Relaxed point defects in ZnV2O6 (Pbcn)

Each is one defect in a periodic cell, named by the atoms that it adds and removes. Nearby atoms may have rearranged, and its site needn't be the most stable one. Unless it was free, the lattice is the bulk crystal's, which may come from another functional.

F in place of one O atom (FO95V32Zn16, charge -1), loosely relaxed in r2SCAN:
144
Lattice="0 5.5892 -9.5559 0 5.5892 9.5559 13.5147 0 0" pbc="T T T"
O 3.424 4.852 -7.622
O 12.403 4.907 -7.639
O 8.079 5.024 -7.43
O 5.443 6.143 -6.922
F 1.123 6.31 -6.693
O 10.085 6.332 -6.724
Zn 13.506 4.533 -5.968
V 4.558 4.579 -5.99
V 8.953 4.563 -5.96
Zn 6.753 7.335 -5.979
V 11.316 7.358 -5.958
V 2.395 7.604 -5.877
O 7.882 3.477 -5.252
O 3.443 6.32 -5.258
O 12.384 6.267 -5.259
O 3.332 3.542 -5.233
O 12.184 3.344 -5.037
O 8.079 6.142 -5.043
O 5.441 5.028 -4.524
O 1.288 7.817 -4.496
O 10.081 4.836 -4.331
O 1.132 4.906 -4.334
O 10.184 7.626 -4.333
O 5.621 7.692 -4.319
V 2.198 3.82 -3.613
Zn 6.749 3.822 -3.588
V 11.308 3.811 -3.566
V 4.548 6.611 -3.604
V 8.953 6.603 -3.571
Zn 13.509 6.62 -3.587
O 7.882 2.093 -2.861
O 3.425 4.853 -2.854
O 12.385 4.9 -2.867
O 7.882 7.689 -2.866
O 3.323 2.053 -2.847
O 3.313 7.643 -2.838
O 12.188 2.235 -2.653
O 8.077 5.026 -2.653
O 12.182 7.824 -2.649
O 1.316 3.364 -2.149
O 5.431 6.14 -2.141
O 1.314 8.938 -2.107
O 5.63 3.476 -1.926
O 10.184 3.539 -1.946
O 1.108 6.282 -1.911
O 10.08 6.334 -1.942
O 5.627 9.055 -1.926
O 10.187 9.13 -1.941
Zn 6.752 1.744 -1.196
V 2.21 1.778 -1.227
V 11.307 1.768 -1.185
Zn 0 4.55 -1.199
V 4.556 4.564 -1.224
V 8.956 4.568 -1.181
Zn 6.749 7.34 -1.2
V 2.172 7.39 -1.225
V 11.305 7.365 -1.177
Zn 0.008 10.142 -1.196
V 4.549 10.146 -1.227
V 8.954 10.155 -1.175
O 12.382 0.686 -0.48
O 3.424 0.751 -0.459
O 3.313 3.546 -0.477
O 7.886 3.479 -0.478
O 3.425 6.346 -0.454
O 12.377 6.281 -0.47
O 7.884 9.067 -0.471
O 3.32 9.139 -0.436
O 8.083 0.552 -0.263
O 12.189 3.354 -0.265
O 8.075 6.144 -0.264
O 12.191 8.944 -0.258
O 1.322 2.243 0.245
O 5.431 5.035 0.245
O 5.433 10.621 0.243
O 1.32 7.837 0.269
O 10.186 2.045 0.444
O 10.081 4.839 0.444
O 10.181 7.636 0.45
O 5.631 2.115 0.458
O 1.116 4.91 0.46
O 5.62 7.702 0.461
O 10.087 10.428 0.452
O 1.118 10.515 0.481
V 4.517 6.619 1.122
V 4.556 1.022 1.162
V 8.961 1.015 1.21
Zn 0.002 1.058 1.178
V 2.185 3.818 1.167
Zn 6.754 3.832 1.174
V 11.314 3.812 1.206
Zn 0 6.635 1.191
V 8.951 6.607 1.21
V 2.195 9.425 1.177
Zn 6.742 9.431 1.187
V 11.324 9.409 1.216
O 3.338 2.046 1.931
O 7.888 2.099 1.912
O 3.429 4.835 1.909
O 12.38 4.9 1.914
O 3.327 7.636 1.941
O 7.877 7.689 1.915
O 12.191 2.235 2.123
O 8.08 5.025 2.124
O 12.187 7.829 2.132
O 1.297 3.35 2.627
O 5.438 6.129 2.621
O 1.321 8.952 2.65
O 10.184 3.536 2.833
O 10.081 6.332 2.836
O 10.188 9.131 2.836
O 5.66 3.493 2.855
O 1.124 6.28 2.857
O 5.623 9.076 2.85
V 4.628 4.639 3.512
Zn 13.506 4.548 3.583
V 8.957 4.561 3.596
Zn 6.738 7.348 3.574
V 2.199 7.366 3.558
V 11.307 7.358 3.604
O 3.319 3.515 4.279
O 7.887 3.477 4.306
O 3.424 6.335 4.323
O 12.384 6.273 4.305
O 12.184 3.347 4.516
O 8.069 6.143 4.511
O 5.435 5.036 5.049
O 1.318 7.83 5.029
O 10.081 4.837 5.223
O 1.126 4.887 5.242
O 10.181 7.631 5.223
O 5.627 7.689 5.241
V 2.2 3.794 5.941
Zn 6.75 3.827 5.97
V 11.313 3.811 5.991
Zn 0.007 6.629 5.966
V 4.555 6.593 5.954
V 8.947 6.597 5.979
O 3.431 4.833 6.718
O 12.386 4.898 6.69
O 8.08 5.023 6.905
O 5.434 6.142 7.425
O 1.124 6.285 7.63
O 10.084 6.332 7.612

F in place of one O atom (FO95V32Zn16, atomic moments summing to 1 μB), loosely relaxed in r2SCAN:
144
Lattice="0 5.5892 -9.5559 0 5.5892 9.5559 13.5147 0 0" pbc="T T T"
O 3.432 4.85 -7.62
O 12.404 4.909 -7.641
O 8.089 5.026 -7.426
O 5.449 6.134 -6.922
F 1.102 6.306 -6.701
O 10.092 6.336 -6.722
Zn 13.506 4.527 -5.969
V 4.577 4.577 -5.991
V 8.961 4.562 -5.953
Zn 6.758 7.323 -5.973
V 11.321 7.358 -5.952
V 2.403 7.552 -5.92
O 7.89 3.474 -5.253
O 12.391 6.269 -5.259
O 3.338 3.551 -5.231
O 3.468 6.335 -5.236
O 12.189 3.344 -5.033
O 8.089 6.14 -5.038
O 5.452 5.018 -4.516
O 1.325 7.874 -4.462
O 10.091 4.838 -4.331
O 1.142 4.922 -4.335
O 10.191 7.629 -4.333
O 5.633 7.681 -4.303
V 2.204 3.837 -3.618
Zn 6.769 3.822 -3.581
V 11.322 3.822 -3.56
V 4.565 6.6 -3.578
V 8.964 6.604 -3.566
Zn 0.022 6.652 -3.606
O 7.881 2.096 -2.866
O 12.399 4.911 -2.871
O 7.892 7.688 -2.862
O 3.33 2.056 -2.844
O 3.439 4.853 -2.843
O 3.351 7.63 -2.811
O 12.188 2.242 -2.65
O 8.091 5.027 -2.65
O 12.192 7.828 -2.648
O 1.328 3.37 -2.149
O 5.451 6.137 -2.12
O 1.324 8.961 -2.099
O 5.631 3.472 -1.925
O 10.194 3.543 -1.945
O 1.132 6.293 -1.916
O 10.093 6.336 -1.943
O 5.636 9.053 -1.918
O 10.189 9.13 -1.94
Zn 6.759 1.735 -1.199
V 2.205 1.779 -1.222
V 11.304 1.774 -1.182
Zn 0 4.55 -1.201
V 4.563 4.556 -1.216
V 8.965 4.567 -1.176
Zn 6.767 7.34 -1.19
V 2.195 7.38 -1.212
V 11.318 7.364 -1.18
V 4.559 10.145 -1.234
V 8.959 10.153 -1.173
Zn 13.506 10.153 -1.188
O 12.378 0.687 -0.482
O 3.428 0.753 -0.464
O 3.324 3.546 -0.464
O 7.895 3.475 -0.482
O 12.39 6.28 -0.474
O 7.89 9.066 -0.47
O 3.431 6.339 -0.437
O 3.33 9.139 -0.44
O 8.091 0.55 -0.259
O 12.193 3.353 -0.259
O 8.083 6.141 -0.261
O 12.195 8.943 -0.254
O 1.325 2.243 0.248
O 5.438 10.616 0.237
O 5.431 5.022 0.258
O 1.331 7.834 0.267
O 10.187 2.045 0.443
O 10.087 4.84 0.445
O 10.185 7.633 0.447
O 10.094 10.427 0.449
O 5.647 2.11 0.454
O 1.125 4.915 0.458
O 5.626 7.69 0.476
O 1.126 10.518 0.48
V 4.529 6.612 1.144
V 4.567 1.02 1.154
V 8.965 1.017 1.215
Zn 13.506 1.068 1.172
V 2.185 3.822 1.166
Zn 6.763 3.821 1.174
V 11.319 3.817 1.212
Zn 0 6.638 1.193
V 8.96 6.608 1.21
V 2.203 9.432 1.173
Zn 6.755 9.434 1.191
V 11.326 9.411 1.218
O 3.364 2.053 1.898
O 7.889 2.099 1.915
O 3.418 4.833 1.934
O 12.386 4.906 1.914
O 3.339 7.632 1.944
O 7.882 7.688 1.914
O 12.19 2.239 2.127
O 8.076 5.022 2.127
O 12.19 7.829 2.133
O 1.303 3.354 2.623
O 5.421 6.122 2.648
O 1.331 8.954 2.645
O 10.184 3.542 2.831
O 10.083 6.333 2.834
O 10.193 9.132 2.837
O 5.636 3.48 2.857
O 1.127 6.29 2.861
O 5.635 9.066 2.857
V 4.608 4.608 3.535
Zn 13.511 4.546 3.582
V 8.954 4.558 3.596
Zn 6.752 7.341 3.574
V 2.199 7.373 3.566
V 11.308 7.358 3.602
O 3.304 3.53 4.323
O 7.885 3.471 4.302
O 3.418 6.337 4.333
O 12.382 6.274 4.303
O 12.186 3.351 4.517
O 8.071 6.138 4.515
O 5.432 5.002 5.03
O 1.323 7.843 5.032
O 10.08 4.835 5.223
O 10.178 7.627 5.22
O 5.623 7.668 5.241
O 1.111 4.933 5.256
V 2.154 3.821 5.956
Zn 6.767 3.814 5.977
V 11.313 3.816 5.99
V 4.537 6.604 5.956
V 8.953 6.601 5.981
Zn 13.511 6.645 5.97
O 3.435 4.833 6.713
O 12.381 4.904 6.692
O 8.082 5.022 6.91
O 5.431 6.136 7.416
O 1.123 6.289 7.636
O 10.084 6.337 7.609

F in place of one O atom (FO191V64Zn32, charge +1), loosely relaxed in r2SCAN:
288
Lattice="0 -11.1785 -9.5559 0 11.1785 -9.5559 13.5147 0 -9.5559" pbc="T T T"
Zn 13.499 1.059 -27.499
O 12.411 -0.678 -26.749
Zn 13.494 -1.069 -25.075
V 11.327 1.769 -25.064
O 12.407 0.677 -24.376
O 12.181 -2.25 -24.138
O 8.09 0.56 -24.148
O 12.196 3.348 -24.149
O 10.09 -0.75 -23.439
O 10.198 2.039 -23.445
Zn 13.51 -4.539 -22.704
V 11.308 -1.779 -22.667
V 8.964 1.022 -22.676
Zn 13.487 1.006 -22.688
V 11.321 3.814 -22.676
Zn 13.509 6.633 -22.691
O 12.383 -6.275 -21.978
O 12.391 -0.696 -21.97
O 7.89 2.107 -21.978
O 12.396 4.9 -21.973
O 12.187 -3.356 -21.757
O 8.087 -0.555 -21.759
O 12.193 2.234 -21.757
O 5.431 0.558 -21.243
O 10.082 -4.841 -21.053
O 10.184 -2.048 -21.053
O 10.09 0.75 -21.052
O 10.192 3.546 -21.056
O 5.627 -2.105 -21.031
Zn 13.505 -6.633 -20.317
Zn 6.758 -3.836 -20.306
V 11.31 -3.819 -20.285
V 4.558 -1.018 -20.328
V 8.958 -1.019 -20.285
Zn 13.51 -1.045 -20.301
Zn 6.762 1.75 -20.315
V 11.316 1.774 -20.284
V 8.966 4.57 -20.293
Zn 13.502 4.562 -20.293
V 11.313 7.368 -20.284
O 12.387 -4.902 -19.586
O 7.884 -2.104 -19.586
O 3.327 -2.036 -19.556
O 12.39 0.69 -19.581
O 3.428 0.754 -19.561
O 7.891 3.48 -19.597
O 12.388 6.285 -19.578
O 12.189 -7.827 -19.372
O 8.083 -5.028 -19.369
O 12.19 -2.239 -19.369
O 8.083 0.558 -19.371
O 12.187 3.355 -19.367
O 8.082 6.147 -19.373
O 12.194 8.946 -19.362
O 5.433 -0.558 -18.852
O 10.089 -6.336 -18.666
O 10.186 -3.543 -18.663
O 10.087 -0.749 -18.665
O 10.184 2.045 -18.664
O 10.085 4.842 -18.665
O 10.184 7.638 -18.662
O 5.629 -3.484 -18.64
O 1.129 -0.668 -18.63
O 5.631 2.105 -18.644
V 11.314 -7.361 -17.9
V 4.554 -4.561 -17.931
V 8.959 -4.568 -17.896
Zn 13.511 -4.539 -17.922
V 2.201 -1.757 -17.936
Zn 6.765 -1.755 -17.92
V 11.315 -1.773 -17.898
V 4.561 1.017 -17.945
V 8.958 1.021 -17.898
Zn 13.511 1.049 -17.914
Zn 6.774 3.829 -17.947
V 11.312 3.818 -17.895
V 8.958 6.611 -17.903
Zn 13.51 6.64 -17.913
V 11.325 9.415 -17.891
O 12.387 -6.274 -17.202
O 3.33 -3.533 -17.166
O 7.886 -3.484 -17.193
O 3.433 -0.739 -17.166
O 12.389 -0.689 -17.195
O 3.323 2.041 -17.174
O 7.881 2.105 -17.198
O 3.414 4.831 -17.169
O 12.385 4.901 -17.193
O 7.882 7.696 -17.201
O 12.196 -8.941 -16.983
O 8.09 -6.146 -16.979
O 12.193 -3.351 -16.98
O 8.084 -0.558 -16.981
O 12.185 2.239 -16.98
O 8.075 5.029 -16.984
O 12.187 7.831 -16.976
O 5.431 -5.025 -16.461
O 1.331 -2.215 -16.459
O 5.437 0.567 -16.467
O 1.303 3.355 -16.487
O 5.436 6.143 -16.469
O 10.097 -10.429 -16.273
O 10.192 -7.635 -16.277
O 10.093 -4.839 -16.274
O 5.637 -2.104 -16.251
O 10.188 -2.047 -16.275
F 1.154 0.749 -16.272
O 10.085 0.749 -16.275
O 5.634 3.498 -16.267
O 10.178 3.544 -16.276
O 10.08 6.338 -16.277
O 10.191 9.139 -16.272
O 5.633 -7.691 -16.247
V 4.566 -1.019 -15.562
V 4.633 4.656 -15.606
Zn 6.764 -9.423 -15.525
V 4.559 -6.607 -15.546
V 8.967 -6.612 -15.508
Zn 13.501 -6.624 -15.537
V 2.203 -3.809 -15.549
Zn 6.766 -3.841 -15.524
V 11.319 -3.816 -15.507
V 8.962 -1.023 -15.509
Zn 13.512 -1.043 -15.53
Zn 6.772 1.744 -15.523
V 11.312 1.773 -15.508
Zn 13.511 4.545 -15.529
V 8.951 4.565 -15.511
Zn 6.772 7.367 -15.534
V 11.307 7.358 -15.507
V 8.962 10.16 -15.506
V 2.38 2.013 -15.432
O 7.891 -7.694 -14.805
O 3.331 -7.631 -14.781
O 12.396 -4.9 -14.805
O 3.426 -4.833 -14.778
O 7.886 -2.106 -14.806
O 3.337 -2.031 -14.781
O 12.387 0.691 -14.806
O 3.423 0.778 -14.813
O 3.307 3.49 -14.818
O 7.875 3.479 -14.807
O 3.425 6.329 -14.78
O 12.384 6.275 -14.808
O 7.886 9.077 -14.803
O 8.09 -5.032 -14.591
O 12.193 -2.237 -14.591
O 8.084 0.553 -14.588
O 12.184 3.355 -14.594
O 8.071 6.145 -14.593
O 5.432 -6.144 -14.073
O 1.329 -3.339 -14.075
O 5.424 -0.547 -14.075
O 1.296 2.207 -14.087
O 5.417 4.997 -14.078
O 5.633 -9.075 -13.862
O 1.127 -6.275 -13.865
O 10.096 -6.34 -13.887
O 5.633 -3.482 -13.862
O 10.192 -3.544 -13.885
O 1.142 -0.679 -13.891
O 10.088 -0.75 -13.886
O 10.182 2.045 -13.886
O 5.615 2.091 -13.869
O 10.078 4.839 -13.889
O 1.14 4.875 -13.87
O 10.178 7.631 -13.887
O 5.626 7.677 -13.871
V 4.557 -10.157 -13.162
V 2.2 -7.359 -13.163
V 4.559 -4.565 -13.16
V 2.206 -1.762 -13.168
V 4.541 6.617 -13.153
Zn 6.763 -7.34 -13.143
V 8.963 -4.567 -13.12
Zn 6.761 -1.753 -13.145
V 11.317 -1.772 -13.12
V 4.579 1.002 -13.116
V 8.96 1.019 -13.118
Zn 13.511 1.048 -13.141
V 2.201 3.819 -13.116
Zn 6.767 3.818 -13.132
V 11.309 3.818 -13.123
V 8.951 6.606 -13.121
Zn 6.762 9.426 -13.135
O 3.332 -9.13 -12.393
O 3.428 -6.334 -12.391
O 3.333 -3.534 -12.393
O 7.889 -3.482 -12.419
O 3.437 -0.733 -12.395
O 12.391 -0.688 -12.419
O 3.322 2.05 -12.396
O 7.883 2.103 -12.416
O 3.425 4.849 -12.399
O 3.331 7.645 -12.391
O 7.879 7.693 -12.418
O 3.427 10.433 -12.393
O 8.089 -6.146 -12.207
O 12.191 -3.349 -12.198
O 8.083 -0.561 -12.201
O 12.186 2.24 -12.208
O 8.079 5.029 -12.202
O 1.327 -7.822 -11.689
O 5.432 -5.025 -11.684
O 1.333 -2.222 -11.692
O 5.455 0.578 -11.665
O 1.313 3.36 -11.674
O 5.426 6.146 -11.69
O 1.329 8.947 -11.685
O 5.633 -7.693 -11.477
O 1.127 -4.887 -11.482
O 10.09 -4.839 -11.496
O 5.63 -2.093 -11.475
O 10.189 -2.044 -11.493
O 1.13 0.691 -11.475
O 10.085 0.749 -11.498
O 5.628 3.49 -11.472
O 10.182 3.545 -11.498
O 1.13 6.288 -11.473
V 2.204 -9.403 -10.78
V 4.558 -6.61 -10.781
V 2.195 -3.802 -10.784
Zn 6.767 -3.831 -10.758
V 4.553 -1.024 -10.757
V 2.204 1.766 -10.762
V 4.567 4.574 -10.752
V 2.197 7.372 -10.759
V 8.961 -1.02 -10.73
Zn 6.785 1.772 -10.73
V 11.311 1.776 -10.736
V 8.959 4.572 -10.73
O 3.329 -7.63 -10.009
O 3.428 -4.835 -10.002
O 7.886 -2.103 -10.026
O 3.33 -2.047 -10.002
O 3.432 0.742 -10.003
O 12.383 0.685 -10.043
O 3.331 3.546 -10.005
O 7.886 3.489 -10.021
O 3.428 6.343 -10.001
O 8.091 0.557 -9.808
O 1.327 -8.939 -9.303
O 5.426 -6.148 -9.297
O 1.332 -3.35 -9.302
O 5.433 -0.561 -9.292
O 1.33 2.234 -9.295
O 5.439 5.03 -9.29
O 1.324 7.836 -9.29
O 1.125 -6.269 -9.102
O 5.626 -3.481 -9.09
O 1.128 -0.688 -9.084
O 10.095 -0.747 -9.103
O 10.189 2.047 -9.108
O 5.634 2.105 -9.079
O 1.129 4.903 -9.081
V 2.188 -7.361 -8.403
V 4.535 -4.56 -8.426
V 2.199 -1.768 -8.379
Zn 6.769 -1.744 -8.357
V 4.56 1.023 -8.373
V 2.202 3.82 -8.378
V 8.966 1.023 -8.337
Zn 6.767 3.837 -8.349
O 3.339 -3.555 -7.619
O 3.427 -0.75 -7.614
O 3.333 2.048 -7.614
O 7.891 2.105 -7.634
O 3.429 4.846 -7.614
O 8.09 -0.555 -7.422
O 1.329 -2.24 -6.908
O 5.434 0.558 -6.904
O 1.328 3.356 -6.907
O 1.129 -4.894 -6.7
O 5.63 -2.104 -6.698
O 1.128 0.693 -6.696
O 1.128 6.29 -6.694
V 2.193 -3.813 -5.984
V 4.558 -1.021 -5.99
V 2.201 1.775 -5.991
O 3.33 -2.049 -5.226
O 3.429 0.749 -5.225
O 1.324 -3.36 -4.515
O 5.433 -0.564 -4.518
O 1.327 2.239 -4.519
O 1.128 -0.69 -4.31
V 2.202 -1.768 -3.603
O 1.129 0.692 -1.921
Zn 0.001 -1.042 -1.194

One interstitial F atom (FO96V32Zn16, charge -1), loosely relaxed in r2SCAN:
145
Lattice="0 5.5892 -9.5559 0 5.5892 9.5559 13.5147 0 0" pbc="T T T"
O 3.421 4.837 -7.624
O 12.389 4.904 -7.624
O 8.077 5.024 -7.426
O 5.436 6.144 -6.932
O 1.134 6.307 -6.684
O 10.103 6.333 -6.726
V 4.51 4.569 -6.05
Zn 6.806 7.3 -6.032
V 2.205 7.414 -6.008
V 11.319 7.357 -5.961
Zn 0.011 4.579 -5.929
V 8.946 4.553 -5.949
O 7.871 3.471 -5.251
O 3.3 3.554 -5.258
O 3.476 6.409 -5.267
O 12.399 6.288 -5.236
O 12.19 3.349 -5.042
O 8.126 6.125 -5.048
O 5.383 5.046 -4.53
O 1.384 7.856 -4.51
O 10.079 4.822 -4.332
O 1.145 4.941 -4.268
O 5.911 7.548 -4.319
O 10.201 7.635 -4.335
V 4.62 6.629 -3.675
V 2.19 3.777 -3.602
Zn 6.725 3.846 -3.603
V 11.302 3.79 -3.573
Zn 0.029 6.638 -3.578
V 8.984 6.597 -3.563
F 4.053 8.494 -3.555
O 7.889 2.091 -2.868
O 12.347 4.877 -2.858
O 3.31 2.034 -2.848
O 3.47 4.64 -2.839
O 7.933 7.674 -2.833
O 8.069 5.015 -2.654
O 3.027 6.883 -2.697
O 12.178 2.219 -2.648
O 12.187 7.821 -2.642
O 1.419 8.896 -2.173
O 1.298 3.317 -2.13
O 5.393 6.156 -2.138
O 5.664 3.48 -1.91
O 10.169 3.524 -1.941
O 10.084 6.315 -1.946
O 5.681 9.136 -1.883
O 10.187 9.128 -1.942
O 0.857 6.24 -1.774
V 2.135 7.239 -1.296
V 2.19 1.761 -1.229
Zn 6.763 1.771 -1.192
V 11.307 1.755 -1.174
V 4.577 4.55 -1.195
Zn 13.477 4.49 -1.197
V 8.951 4.56 -1.187
Zn 6.74 7.346 -1.204
V 11.281 7.377 -1.171
Zn 0.047 10.08 -1.219
V 4.55 10.182 -1.198
V 8.948 10.158 -1.199
O 3.434 0.75 -0.452
O 12.375 0.677 -0.47
O 3.333 3.518 -0.456
O 7.891 3.477 -0.465
O 3.353 9.14 -0.473
O 7.891 9.08 -0.466
O 12.291 6.295 -0.41
O 8.079 0.556 -0.271
O 12.173 3.335 -0.259
O 8.074 6.147 -0.266
O 3.39 6.273 -0.35
O 12.19 8.956 -0.258
O 1.318 2.228 0.241
O 5.461 5.024 0.25
O 1.335 7.865 0.301
O 5.44 10.644 0.264
O 10.182 2.033 0.443
O 10.077 4.837 0.449
O 5.617 7.7 0.447
O 10.152 7.66 0.446
O 5.638 2.118 0.471
O 1.09 4.891 0.469
O 10.083 10.438 0.453
O 1.113 10.51 0.457
V 2.188 3.82 1.142
V 4.492 6.638 1.127
V 2.144 9.372 1.146
Zn 0.008 1.037 1.19
V 4.554 1.032 1.166
V 8.965 0.998 1.197
Zn 6.756 3.836 1.203
V 11.302 3.817 1.219
V 8.942 6.613 1.204
Zn 0.018 6.662 1.168
Zn 6.743 9.42 1.186
V 11.319 9.417 1.214
O 3.326 2.063 1.915
O 7.901 2.097 1.907
O 3.42 4.863 1.871
O 12.374 4.901 1.914
O 7.865 7.687 1.918
O 3.335 7.669 1.955
O 12.193 2.232 2.125
O 8.086 5.027 2.126
O 12.182 7.83 2.121
O 1.283 3.354 2.598
O 5.406 6.147 2.621
O 1.306 8.984 2.652
O 10.195 3.534 2.834
O 1.123 6.295 2.841
O 10.083 6.34 2.827
O 10.184 9.13 2.836
O 5.619 3.472 2.862
O 5.617 9.077 2.854
V 4.558 4.618 3.488
Zn 0.008 4.57 3.564
V 8.967 4.576 3.599
Zn 6.721 7.328 3.568
V 2.189 7.384 3.56
V 11.311 7.365 3.589
O 3.187 3.722 4.118
O 7.908 3.495 4.303
O 12.38 6.277 4.297
O 3.412 6.392 4.317
O 12.209 3.357 4.515
O 8.077 6.147 4.505
O 5.393 5.05 5.016
O 1.288 7.831 5.025
O 10.1 4.837 5.223
O 1.106 4.938 5.246
O 10.182 7.623 5.219
O 5.627 7.721 5.235
Zn 6.692 3.808 5.927
V 2.25 3.909 5.915
V 11.33 3.803 5.984
V 4.569 6.622 5.954
V 8.951 6.595 5.98
Zn 13.499 6.631 5.975
O 12.402 4.881 6.704
O 3.36 4.991 6.757
O 8.071 5.006 6.885
O 5.449 6.183 7.413
O 1.107 6.259 7.645
O 10.077 6.319 7.61
